Relaxed crystal structures

KCuHfTeSe2 (Cmcm), relaxed in r2SCAN+rVV10:
{"group": "Cmcm", "cell": {"a": 3.914, "b": 15.121, "c": 10.511}, "sites": [["K", "4c", 0, 0.7702, 0.25], ["Cu", "4c", 0, 0.4719, 0.25], ["Hf", "4a", 0, 0, 0], ["Se", "8f", 0, 0.3844, 0.0589], ["Te", "4c", 0, 0.0828, 0.25]]}

BaCuScTeSe2 (Cmcm), relaxed in r2SCAN+rVV10:
{"group": "Cmcm", "cell": {"a": 4.112, "b": 14.274, "c": 10.663}, "sites": [["Ba", "4c", 0, 0.7685, 0.25], ["Cu", "4c", 0, 0.468, 0.25], ["Sc", "4a", 0, 0, 0], ["Se", "8f", 0, 0.3766, 0.0576], ["Te", "4c", 0, 0.0779, 0.25]]}

Cu2B3N3I2 (P321), relaxed in r2SCAN+rVV10:
{"group": "P321", "cell": {"a": 4.303, "c": 10.68}, "sites": [["Cu", "2d", "1/3", "2/3", 0.9291], ["I", "2d", "1/3", "2/3", 0.1709], ["B", "3f", 0.3333, 0, 0.5], ["N", "3f", 0.6667, 0, 0.5]]}

Cu2BC4NI2 (C2), relaxed in r2SCAN+rVV10:
{"group": "C2", "cell": {"a": 7.422, "b": 4.27, "c": 10.945, "beta": 103.77}, "sites": [["Cu", "4c", 0.2587, 0, 0.931], ["I", "4c", 0.4324, -0.0003, 0.169], ["B", "2b", 0, 0.19, 0.5], ["N", "2b", 0, 0.5292, 0.5], ["C", "4c", 0.1728, 0.0104, 0.5], ["C", "4c", 0.1649, 0.6823, 0.5002]]}

LiCuB3N3I2 (P2), relaxed in r2SCAN+rVV10:
{"group": "P2", "cell": {"a": 7.501, "b": 4.327, "c": 10.795, "beta": 86.95}, "sites": [["Cu", "2e", 0.3585, 0, 0.938], ["Li", "2e", 0.8476, 0.5018, 0.902], ["I", "2e", 0.3237, 0.0019, 0.1802], ["I", "2e", 0.7936, 0.5004, 0.1558], ["B", "1b", 0, 0.2783, 0.5], ["N", "1b", 0, 0.6118, 0.5], ["B", "2e", 0.1666, 0.7784, 0.5016], ["N", "2e", 0.1664, 0.1118, 0.5029], ["B", "2e", 0.3333, 0.2785, 0.5016], ["N", "2e", 0.3333, 0.6118, 0.5007], ["B", "1d", 0.5, 0.7784, 0.5], ["N", "1d", 0.5, 0.1119, 0.5]]}

Li8Cu8B9C30N9I16 (P2), relaxed in r2SCAN+rVV10:
{"group": "P2", "cell": {"a": 29.737, "b": 4.281, "c": 10.834, "beta": 87.07}, "sites": [["Cu", "2e", 0.089, -0.0036, 0.9384], ["Cu", "2e", 0.3387, -0.0009, 0.9392], ["Cu", "2e", 0.5899, 0, 0.9384], ["Cu", "2e", 0.8395, -0.0035, 0.9391], ["Li", "2e", 0.2109, 0.4969, 0.9053], ["Li", "2e", 0.4615, 0.5019, 0.9051], ["Li", "2e", 0.7123, 0.4998, 0.9039], ["Li", "2e", 0.9616, 0.4966, 0.9053], ["I", "2e", 0.0809, -0.0034, 0.1797], ["I", "2e", 0.3309, -0.0002, 0.1809], ["I", "2e", 0.581, 0.002, 0.1798], ["I", "2e", 0.831, -0.0031, 0.1802], ["I", "2e", 0.1987, 0.4966, 0.1575], ["I", "2e", 0.449, 0.5003, 0.1572], ["I", "2e", 0.699, 0.4995, 0.1568], ["I", "2e", 0.949, 0.4964, 0.1576], ["C", "1b", 0, 0.3051, 0.5], ["C", "1b", 0, 0.6389, 0.5], ["C", "2e", 0.0412, 0.8056, 0.5012], ["C", "2e", 0.0412, 0.1384, 0.5014], ["C", "2e", 0.0826, 0.3056, 0.5011], ["C", "2e", 0.0826, 0.6383, 0.5009], ["C", "2e", 0.1239, 0.8049, 0.4999], ["C", "2e", 0.1238, 0.1388, 0.4999], ["C", "2e", 0.1649, 0.3054, 0.4987], ["C", "2e", 0.1652, 0.6378, 0.4989], ["C", "2e", 0.2067, 0.805, 0.4987], ["C", "2e", 0.2062, 0.1377, 0.4984], ["C", "2e", 0.2474, 0.3021, 0.5002], ["C", "2e", 0.248, 0.6375, 0.5003], ["C", "2e", 0.289, 0.8091, 0.5018], ["C", "2e", 0.2883, 0.1364, 0.5022], ["B", "2e", 0.3318, 0.3199, 0.502], ["N", "2e", 0.3306, 0.656, 0.5014], ["B", "2e", 0.3732, 0.8249, 0.5004], ["N", "2e", 0.3739, 0.1581, 0.5007], ["B", "2e", 0.416, 0.3236, 0.4988], ["N", "2e", 0.4154, 0.6576, 0.4992], ["B", "2e", 0.4577, 0.8232, 0.4985], ["N", "2e", 0.458, 0.1575, 0.4977], ["B", "1d", 0.5, 0.3232, 0.5], ["N", "1d", 0.5, 0.6576, 0.5]]}

LiCuB3N3I2 (P21), no spin, relaxed in r2SCAN+rVV10:
{"group": "P2_1", "cell": {"a": 7.503, "b": 4.323, "c": 10.768, "beta": 90.59}, "sites": [["Cu", "2a", 0.055, 0, 0.9373], ["Li", "2a", 0.5814, 0.4994, 0.9043], ["I", "2a", 0.0782, 0, 0.1771], ["I", "2a", 0.6142, 0.4994, 0.1611], ["B", "2a", 0.0834, 0.3837, 0.4998], ["N", "2a", 0.0834, 0.7172, 0.5004], ["B", "2a", 0.2501, 0.8837, 0.5], ["N", "2a", 0.25, 0.2172, 0.4994], ["B", "2a", 0.4167, 0.3838, 0.4998], ["N", "2a", 0.4167, 0.7172, 0.4991]]}

LiCu4B9C12N9I5 (P1), relaxed in r2SCAN+rVV10:
{"group": "P1", "cell": {"a": 18.726, "b": 4.293, "c": 14.059, "alpha": 84.11, "beta": 90.12, "gamma": 96.61}, "sites": [["Li", "1a", 0.0616, 0.6148, 0.0815], ["Li", "1a", 0.5386, 0.3858, 0.9156], ["Cu", "1a", 0.143, 0.1736, 0.954], ["Cu", "1a", 0.2656, 0.262, 0.0528], ["Cu", "1a", 0.3349, 0.7354, 0.9464], ["Cu", "1a", 0.457, 0.8253, 0.0441], ["Cu", "1a", 0.6654, 0.4698, 0.0513], ["Cu", "1a", 0.7434, 0.9239, 0.9474], ["Cu", "1a", 0.8557, 1.0682, 0.051], ["Cu", "1a", 0.9347, 0.5224, 0.947], ["I", "1a", 0.0714, 0.6546, 0.8877], ["I", "1a", 0.269, 0.2412, 0.869], ["I", "1a", 0.4613, 0.8661, 0.8571], ["I", "1a", 0.6814, 0.4346, 0.8669], ["I", "1a", 0.8743, 1.0307, 0.869], ["I", "1a", 0.1382, 0.1337, 0.141], ["I", "1a", 0.3309, 0.7566, 0.1301], ["I", "1a", 0.5286, 0.3435, 0.1101], ["I", "1a", 0.7257, 0.962, 0.1298], ["I", "1a", 0.919, 0.5571, 0.1316], ["B", "1a", 0.001, 0.3259, 0.3889], ["N", "1a", 0.001, 0.6582, 0.3889], ["B", "1a", 0.0685, 0.8528, 0.3899], ["N", "1a", 0.0694, 0.1893, 0.3899], ["C", "1a", 0.1364, 0.3761, 0.3894], ["C", "1a", 0.1379, 0.7037, 0.3897], ["C", "1a", 0.2035, 0.9028, 0.3878], ["C", "1a", 0.2022, 0.2374, 0.3877], ["C", "1a", 0.2686, 0.439, 0.385], ["C", "1a", 0.2695, 0.7723, 0.385], ["C", "1a", 0.3358, 0.974, 0.3819], ["C", "1a", 0.3353, 0.3062, 0.3819], ["C", "1a", 0.4015, 0.5072, 0.3792], ["C", "1a", 0.4019, 0.8414, 0.3792], ["C", "1a", 0.468, 0.0418, 0.3771], ["C", "1a", 0.4677, 0.3745, 0.3771], ["C", "1a", 0.5342, 0.5752, 0.3763], ["C", "1a", 0.5344, 0.908, 0.3763], ["C", "1a", 0.6007, 0.1075, 0.3769], ["C", "1a", 0.6003, 0.4414, 0.3769], ["C", "1a", 0.6664, 0.6403, 0.3787], ["C", "1a", 0.6669, 0.9731, 0.3788], ["C", "1a", 0.7336, 0.1731, 0.3808], ["C", "1a", 0.7326, 0.5052, 0.3807], ["C", "1a", 0.7987, 0.7021, 0.3829], ["C", "1a", 0.7999, 0.038, 0.383], ["C", "1a", 0.8657, 0.242, 0.3854], ["C", "1a", 0.8641, 0.5684, 0.3854], ["B", "1a", 0.9335, 0.7862, 0.3874], ["N", "1a", 0.9326, 0.1218, 0.3873], ["B", "1a", -0.0005, 0.5616, 0.6242], ["N", "1a", -0.0005, 0.8951, 0.6243], ["B", "1a", 0.0663, 0.0946, 0.6255], ["N", "1a", 0.0662, 0.428, 0.6255], ["B", "1a", 0.133, 0.6283, 0.6246], ["N", "1a", 0.1329, -0.0383, 0.6249], ["B", "1a", 0.1996, 0.1626, 0.6222], ["N", "1a", 0.1996, 0.4958, 0.6228], ["B", "1a", 0.2663, 0.697, 0.6189], ["N", "1a", 0.2663, 0.0304, 0.6188], ["B", "1a", 0.333, 0.2317, 0.6147], ["N", "1a", 0.3329, 0.565, 0.615], ["B", "1a", 0.3996, 0.7662, 0.6113], ["N", "1a", 0.3996, 0.0997, 0.6108], ["B", "1a", 0.4662, 0.3002, 0.6093], ["N", "1a", 0.4662, 0.6336, 0.609], ["B", "1a", 0.5329, 0.8334, 0.6095], ["N", "1a", 0.5329, 0.1669, 0.6094], ["B", "1a", 0.5996, 0.3663, 0.6107], ["N", "1a", 0.5996, 0.6996, 0.6112], ["B", "1a", 0.6662, 0.8991, 0.6124], ["N", "1a", 0.6662, 0.2325, 0.6123], ["B", "1a", 0.7329, 0.4319, 0.6143], ["N", "1a", 0.7329, 0.7654, 0.6139], ["B", "1a", 0.7995, -0.0355, 0.6164], ["N", "1a", 0.7995, 0.2976, 0.6171], ["B", "1a", 0.8661, 0.4967, 0.6188], ["N", "1a", 0.8662, 0.8304, 0.6186], ["B", "1a", 0.9328, 0.0292, 0.6216], ["N", "1a", 0.9329, 0.3628, 0.6213]]}

Li2Cu8B19C22N19I10 (P1), relaxed in r2SCAN+rVV10:
{"group": "P1", "cell": {"a": 18.737, "b": 4.295, "c": 14.078, "alpha": 83.15, "beta": 90.39, "gamma": 96.62}, "sites": [["Li", "1a", 0.0614, 0.5937, 0.0817], ["Li", "1a", 0.5384, 0.3774, 0.9155], ["Cu", "1a", 0.143, 0.1599, 0.9538], ["Cu", "1a", 0.266, 0.245, 0.0528], ["Cu", "1a", 0.3349, 0.7245, 0.9463], ["Cu", "1a", 0.4571, 0.8102, 0.0443], ["Cu", "1a", 0.6654, 0.4546, 0.0516], ["Cu", "1a", 0.7433, 0.9134, 0.9475], ["Cu", "1a", 0.8556, 0.0525, 0.0513], ["Cu", "1a", 0.9345, 0.5108, 0.9471], ["I", "1a", 0.0712, 0.6447, 0.8879], ["I", "1a", 0.2687, 0.2347, 0.8689], ["I", "1a", 0.461, 0.8608, 0.8571], ["I", "1a", 0.6811, 0.4284, 0.867], ["I", "1a", 0.8741, 0.0233, 0.8691], ["I", "1a", 0.1386, 0.1098, 0.1411], ["I", "1a", 0.3312, 0.7358, 0.13], ["I", "1a", 0.5287, 0.3249, 0.1102], ["I", "1a", 0.7258, 0.9427, 0.1299], ["I", "1a", 0.9191, 0.537, 0.1317], ["B", "1a", -0.0009, 0.3345, 0.3888], ["N", "1a", 0.0014, 0.6686, 0.3886], ["B", "1a", 0.0687, 0.869, 0.3897], ["N", "1a", 0.0664, 0.2007, 0.3899], ["B", "1a", 0.1344, 0.3962, 0.3896], ["N", "1a", 0.1367, 0.7335, 0.3898], ["C", "1a", 0.2033, 0.9203, 0.3878], ["C", "1a", 0.2041, 0.2483, 0.3878], ["C", "1a", 0.2696, 0.4478, 0.3848], ["C", "1a", 0.2688, 0.7826, 0.3849], ["C", "1a", 0.335, 0.9845, 0.3818], ["C", "1a", 0.3357, 0.3174, 0.3818], ["C", "1a", 0.4019, 0.5189, 0.379], ["C", "1a", 0.4016, 0.8519, 0.3791], ["C", "1a", 0.4676, 0.0525, 0.3771], ["C", "1a", 0.4678, 0.3862, 0.3771], ["C", "1a", 0.534, 0.5864, 0.3763], ["C", "1a", 0.534, 0.919, 0.3764], ["C", "1a", 0.6003, 0.1188, 0.377], ["C", "1a", 0.6001, 0.4524, 0.377], ["C", "1a", 0.666, 0.6511, 0.3788], ["C", "1a", 0.6663, 0.9844, 0.3788], ["C", "1a", 0.7329, 0.1839, 0.3808], ["C", "1a", 0.7321, 0.516, 0.3809], ["C", "1a", 0.7983, 0.713, 0.383], ["C", "1a", 0.7991, 0.0486, 0.383], ["C", "1a", 0.8646, 0.2521, 0.3854], ["C", "1a", 0.8638, 0.5792, 0.3853], ["B", "1a", 0.9335, 0.7968, 0.3872], ["N", "1a", 0.9311, 0.1318, 0.3874], ["B", "1a", 0.9996, 0.5609, 0.6243], ["N", "1a", 0.9995, 0.8944, 0.6244], ["B", "1a", 0.0663, 0.0939, 0.6254], ["N", "1a", 0.0662, 0.4273, 0.6254], ["B", "1a", 0.133, 0.6277, 0.6244], ["N", "1a", 0.133, 0.9611, 0.6244], ["B", "1a", 0.1997, 0.1622, 0.6216], ["N", "1a", 0.1996, 0.4956, 0.6217], ["B", "1a", 0.2664, 0.697, 0.6183], ["N", "1a", 0.2663, 0.0301, 0.6187], ["B", "1a", 0.333, 0.2317, 0.6144], ["N", "1a", 0.333, 0.565, 0.6147], ["B", "1a", 0.3996, 0.7664, 0.6111], ["N", "1a", 0.3996, 0.0999, 0.6107], ["B", "1a", 0.4663, 0.3004, 0.6093], ["N", "1a", 0.4663, 0.6337, 0.6092], ["B", "1a", 0.5329, 0.8335, 0.6096], ["N", "1a", 0.5329, 0.167, 0.6095], ["B", "1a", 0.5996, 0.3664, 0.6108], ["N", "1a", 0.5996, 0.6996, 0.6113], ["B", "1a", 0.6663, 0.8991, 0.6125], ["N", "1a", 0.6663, 0.2324, 0.6125], ["B", "1a", 0.7329, 0.4317, 0.6144], ["N", "1a", 0.7329, 0.7653, 0.614], ["B", "1a", 0.7995, 0.9642, 0.6165], ["N", "1a", 0.7995, 0.2973, 0.6171], ["B", "1a", 0.8661, 0.4964, 0.6189], ["N", "1a", 0.8662, 0.83, 0.6187], ["B", "1a", 0.9328, 0.0286, 0.6217], ["N", "1a", 0.9329, 0.3623, 0.6213]]}

LiCu4B10C10N10I5 (P1), relaxed in r2SCAN+rVV10:
{"group": "P1", "cell": {"a": 18.751, "b": 4.297, "c": 14.057, "alpha": 84.15, "beta": 89.02, "gamma": 96.62}, "sites": [["Li", "1a", 0.051, 0.6124, 0.0837], ["Li", "1a", 0.5309, 0.3862, 0.9147], ["Cu", "1a", 0.1352, 0.1714, 0.9552], ["Cu", "1a", 0.2563, 0.261, 0.0534], ["Cu", "1a", 0.3271, 0.734, 0.9466], ["Cu", "1a", 0.4476, 0.8256, 0.0438], ["Cu", "1a", 0.6555, 0.4721, 0.0506], ["Cu", "1a", 0.735, 0.9265, 0.9469], ["Cu", "1a", 0.8452, 0.073, 0.0511], ["Cu", "1a", 0.9264, 0.5236, 0.9474], ["I", "1a", 0.0642, 0.6529, 0.8897], ["I", "1a", 0.2619, 0.2407, 0.8695], ["I", "1a", 0.4543, 0.8665, 0.8566], ["I", "1a", 0.6745, 0.4375, 0.8662], ["I", "1a", 0.8675, 0.0322, 0.8694], ["I", "1a", 0.1277, 0.1318, 0.1425], ["I", "1a", 0.3205, 0.7556, 0.1302], ["I", "1a", 0.5181, 0.3437, 0.1094], ["I", "1a", 0.7144, 0.9637, 0.1293], ["I", "1a", 0.9073, 0.5602, 0.132], ["B", "1a", 0.0042, 0.3223, 0.3902], ["N", "1a", 0.0042, 0.6564, 0.3897], ["B", "1a", 0.0719, 0.8572, 0.391], ["N", "1a", 0.0711, 0.1895, 0.392], ["B", "1a", 0.1386, 0.3853, 0.3905], ["N", "1a", 0.1402, 0.7223, 0.3903], ["C", "1a", 0.2068, 0.9096, 0.3879], ["C", "1a", 0.208, 0.237, 0.3879], ["C", "1a", 0.2735, 0.4369, 0.3847], ["C", "1a", 0.2724, 0.7712, 0.3849], ["C", "1a", 0.3386, 0.9731, 0.3814], ["C", "1a", 0.3395, 0.3063, 0.3813], ["C", "1a", 0.4056, 0.5081, 0.3784], ["C", "1a", 0.4051, 0.84, 0.3784], ["C", "1a", 0.4712, 0.041, 0.3766], ["C", "1a", 0.4716, 0.3746, 0.3766], ["C", "1a", 0.5377, 0.5745, 0.3759], ["C", "1a", 0.5373, 0.9076, 0.3759], ["C", "1a", 0.6033, 0.1075, 0.3767], ["C", "1a", 0.6038, 0.44, 0.3767], ["C", "1a", 0.6702, 0.6397, 0.3787], ["C", "1a", 0.6693, 0.9721, 0.3789], ["C", "1a", 0.7352, 0.1692, 0.3807], ["C", "1a", 0.7363, 0.5045, 0.3807], ["C", "1a", 0.8019, 0.7089, 0.3831], ["C", "1a", 0.8006, 0.0351, 0.3828], ["B", "1a", 0.8699, 0.2526, 0.3858], ["N", "1a", 0.8683, 0.5879, 0.3864], ["B", "1a", 0.9365, 0.7904, 0.3882], ["N", "1a", 0.9373, 0.1237, 0.3882], ["B", "1a", 0.9994, 0.561, 0.6256], ["N", "1a", 0.9993, 0.8944, 0.6258], ["B", "1a", 0.0661, 0.0941, 0.6267], ["N", "1a", 0.066, 0.4275, 0.6266], ["B", "1a", 0.1328, 0.628, 0.6253], ["N", "1a", 0.1328, 0.9613, 0.6255], ["B", "1a", 0.1996, 0.1624, 0.6221], ["N", "1a", 0.1995, 0.4959, 0.6221], ["B", "1a", 0.2663, 0.6972, 0.6184], ["N", "1a", 0.2662, 0.0303, 0.6188], ["B", "1a", 0.333, 0.2318, 0.6143], ["N", "1a", 0.3329, 0.5651, 0.6146], ["B", "1a", 0.3996, 0.7664, 0.6108], ["N", "1a", 0.3996, 0.0999, 0.6102], ["B", "1a", 0.4663, 0.3003, 0.6089], ["N", "1a", 0.4663, 0.6337, 0.6087], ["B", "1a", 0.533, 0.8335, 0.6091], ["N", "1a", 0.533, 0.1669, 0.6092], ["B", "1a", 0.5996, 0.3664, 0.6104], ["N", "1a", 0.5996, 0.6997, 0.6107], ["B", "1a", 0.6663, 0.8992, 0.612], ["N", "1a", 0.6663, 0.2326, 0.612], ["B", "1a", 0.7329, 0.432, 0.6138], ["N", "1a", 0.7329, 0.7653, 0.6139], ["B", "1a", 0.7994, 0.9642, 0.6162], ["N", "1a", 0.7995, 0.2978, 0.6164], ["B", "1a", 0.8661, 0.4964, 0.6195], ["N", "1a", 0.8662, 0.83, 0.6191], ["B", "1a", 0.9327, 0.0286, 0.6227], ["N", "1a", 0.9327, 0.3622, 0.6224]]}

LiCu4B10C10N10I5 (Pm), relaxed in r2SCAN+rVV10:
{"group": "Pm", "cell": {"a": 12.413, "b": 22.072, "c": 4.3, "beta": 90}, "sites": [["Li", "1a", 0.0249, 0, -0.0017], ["Li", "1a", 0.5241, 0, 0.0016], ["I", "1a", 0.1605, 0, 0.4983], ["I", "1a", 0.6598, 0, 0.5017], ["Cu", "2c", 0.2726, 0.1, 0.498], ["Cu", "2c", 0.7724, 0.0998, 0.5021], ["I", "2c", 0.3943, 0.1005, -0.0016], ["I", "2c", 0.8941, 0.1, 0.0016], ["Cu", "2c", 0.0639, 0.1629, 0.003], ["Cu", "2c", 0.5645, 0.1631, -0.0035], ["I", "2c", 0.1526, 0.1951, 0.503], ["I", "2c", 0.6534, 0.1952, 0.4965], ["B", "2c", 0, 0.351, 0.6004], ["N", "2c", 0, 0.3507, 0.267], ["B", "2c", 0.1, 0.352, 0.1003], ["N", "2c", 0.1, 0.3522, 0.767], ["B", "2c", 0.2, 0.3522, 0.6002], ["N", "2c", 0.2, 0.3527, 0.2668], ["B", "2c", 0.2999, 0.3515, 0.1002], ["N", "2c", 0.3, 0.3513, 0.7669], ["B", "2c", 0.4, 0.3508, 0.6003], ["N", "2c", 0.4, 0.3505, 0.2669], ["B", "2c", 0.5, 0.3513, 0.1004], ["N", "2c", 0.5, 0.351, 0.7669], ["B", "2c", 0.6, 0.3522, 0.6003], ["N", "2c", 0.6, 0.3525, 0.267], ["B", "2c", 0.7, 0.3521, 0.1003], ["N", "2c", 0.7, 0.3524, 0.7671], ["B", "2c", 0.7999, 0.3511, 0.6004], ["N", "2c", 0.8, 0.351, 0.267], ["B", "2c", 0.9, 0.3504, 0.1004], ["N", "2c", 0.9, 0.3502, 0.767], ["C", "1b", 0.1, 0.5, 0.4336], ["C", "1b", 0, 0.5, 0.6003], ["C", "1b", 0.2, 0.5, 0.9336], ["C", "1b", 0.1, 0.5, 0.1003], ["C", "1b", 0.3, 0.5, 0.4336], ["C", "1b", 0.2, 0.5, 0.6003], ["C", "1b", 0.4, 0.5, 0.9336], ["C", "1b", 0.3, 0.5, 0.1003], ["C", "1b", 0.5, 0.5, 0.4336], ["C", "1b", 0.4, 0.5, 0.6003], ["C", "1b", 0.6, 0.5, 0.9336], ["C", "1b", 0.5, 0.5, 0.1003], ["C", "1b", 0.7, 0.5, 0.4336], ["C", "1b", 0.6, 0.5, 0.6003], ["C", "1b", 0.8, 0.5, 0.9336], ["C", "1b", 0.7, 0.5, 0.1003], ["C", "1b", 0.9, 0.5, 0.4336], ["C", "1b", 0.8, 0.5, 0.6003], ["C", "1b", 1, 0.5, 0.9336], ["C", "1b", 0.9, 0.5, 0.1003]]}
